Relaxed crystal structures

Li3FeO4 (Cmmm), relaxed in r2SCAN:
{"group": "Cmmm", "cell": {"a": 5.831, "b": 7.872, "c": 2.781}, "sites": [["Li", "2a", 0, 0, 0], ["Li", "4f", 0.25, 0.25, 0.5], ["Fe", "2b", 0.5, 0, 0], ["O", "4h", 0.2791, 0, 0.5], ["O", "4i", 0, 0.2715, 0]]}

NaFe2O3 (P-3m1), relaxed in r2SCAN:
{"group": "P-3m1", "cell": {"a": 3.035, "c": 7.774}, "sites": [["Na", "1a", 0, 0, 0], ["Fe", "2d", "1/3", "2/3", 0.3317], ["O", "1b", 0, 0, 0.5], ["O", "2d", "1/3", "2/3", 0.7957]]}

NaNiFeO3 (P3m1), relaxed in r2SCAN:
{"group": "P3m1", "cell": {"a": 3.02, "c": 7.677}, "sites": [["Na", "1a", 0, 0, 0], ["O", "1b", "1/3", "2/3", 0.223], ["Fe", "1c", "2/3", "1/3", 0.3536], ["O", "1a", 0, 0, 0.5036], ["Ni", "1b", "1/3", "2/3", 0.6852], ["O", "1c", "2/3", "1/3", 0.8078]]}

LiNiFeO3 (P3m1), relaxed in r2SCAN:
{"group": "P3m1", "cell": {"a": 2.969, "c": 7.221}, "sites": [["Li", "1a", 0, 0, 0], ["O", "1b", "1/3", "2/3", 0.2216], ["Fe", "1c", "2/3", "1/3", 0.3558], ["O", "1a", 0, 0, 0.525], ["Ni", "1b", "1/3", "2/3", 0.7129], ["O", "1c", "2/3", "1/3", 0.8545]]}

FeMoO5 (Cm), relaxed in r2SCAN:
{"group": "Cm", "cell": {"a": 8.751, "b": 6.165, "c": 5.456, "beta": 116.5}, "sites": [["Fe", "2a", 0, 0, 0], ["Mo", "2a", 0.3119, 0, 0.7266], ["O", "2a", 0.1617, 0, 0.379], ["O", "2a", 0.2069, 0, 0.9318], ["O", "2a", 0.8356, 0, 0.0596], ["O", "4b", 0.4434, 0.2344, 0.8002]]}

Cs3FeO3 (P-62m), relaxed in r2SCAN:
{"group": "P-62m", "cell": {"a": 7.101, "c": 4.065}, "sites": [["Fe", "1a", 0, 0, 0], ["O", "3f", 0.7551, 0, 0], ["Cs", "3g", 0.3833, 0, 0.5]]}

Cs3FeO3 (P-62m), relaxed in r2SCAN:
{"group": "P-62m", "cell": {"a": 7.18, "c": 3.893}, "sites": [["Fe", "1a", 0, 0, 0], ["O", "3f", 0.7474, 0, 0], ["Cs", "3g", 0.402, 0, 0.5]]}

Li2NiFeO4 (P2/m), relaxed in r2SCAN:
{"group": "P2/m", "cell": {"a": 5.091, "b": 2.852, "c": 5.142, "beta": 111.04}, "sites": [["Fe", "1a", 0, 0, 0], ["Ni", "1e", 0.5, 0.5, 0], ["Li", "1f", 0, 0.5, 0.5], ["Li", "1g", 0.5, 0, 0.5], ["O", "2m", 0.728, 0, 0.2159], ["O", "2n", 0.2341, 0.5, 0.2418]]}

Li2FePdO4 (P2/m), relaxed in r2SCAN:
{"group": "P2/m", "cell": {"a": 5.332, "b": 2.947, "c": 5.267, "beta": 112.81}, "sites": [["Fe", "1a", 0, 0, 0], ["Pd", "1e", 0.5, 0.5, 0], ["Li", "1f", 0, 0.5, 0.5], ["Li", "1g", 0.5, 0, 0.5], ["O", "2m", 0.7521, 0, 0.2233], ["O", "2n", 0.2252, 0.5, 0.2493]]}

Li2NiFeO4 (P-1), relaxed in r2SCAN:
{"group": "P-1", "cell": {"a": 2.939, "b": 4.968, "c": 5.026, "alpha": 99.64, "beta": 105.35, "gamma": 91.12}, "sites": [["Li", "2i", 0.2482, 0.7626, 0.5103], ["Ni", "1a", 0, 0, 0], ["Fe", "1e", 0.5, 0.5, 0], ["O", "2i", 0.1071, 0.3579, 0.226], ["O", "2i", 0.3511, 0.1262, 0.7713]]}

Li2FePdO4 (P-1), relaxed in r2SCAN:
{"group": "P-1", "cell": {"a": 3.038, "b": 5.158, "c": 5.105, "alpha": 100.44, "beta": 103.96, "gamma": 92.34}, "sites": [["Li", "2i", 0.2347, 0.7572, 0.5029], ["Pd", "1a", 0, 0, 0], ["Fe", "1e", 0.5, 0.5, 0], ["O", "2i", 0.0922, 0.3767, 0.2252], ["O", "2i", 0.3468, 0.1404, 0.7534]]}

LiNiFeO3 (R3m), relaxed in r2SCAN:
{"group": "R3m", "cell": {"a": 2.987, "c": 22.23}, "sites": [["Li", "3a", 0, 0, 0.2418], ["O", "3a", 0, 0, 0.3291], ["Fe", "3a", 0, 0, 0.7031], ["O", "3a", 0, 0, 0.0929], ["Ni", "3a", 0, 0, 0.4852], ["O", "3a", 0, 0, 0.8659]]}

Li2NiFeO4 (P2/m), relaxed in HSE06:
{"group": "P2/m", "cell": {"a": 5.106, "b": 2.836, "c": 5.154, "beta": 111.1}, "sites": [["Fe", "1a", 0, 0, 0], ["Ni", "1e", 0.5, 0.5, 0], ["Li", "1f", 0, 0.5, 0.5], ["Li", "1g", 0.5, 0, 0.5], ["O", "2m", 0.7231, 0, 0.2099], ["O", "2n", 0.2352, 0.5, 0.2432]]}
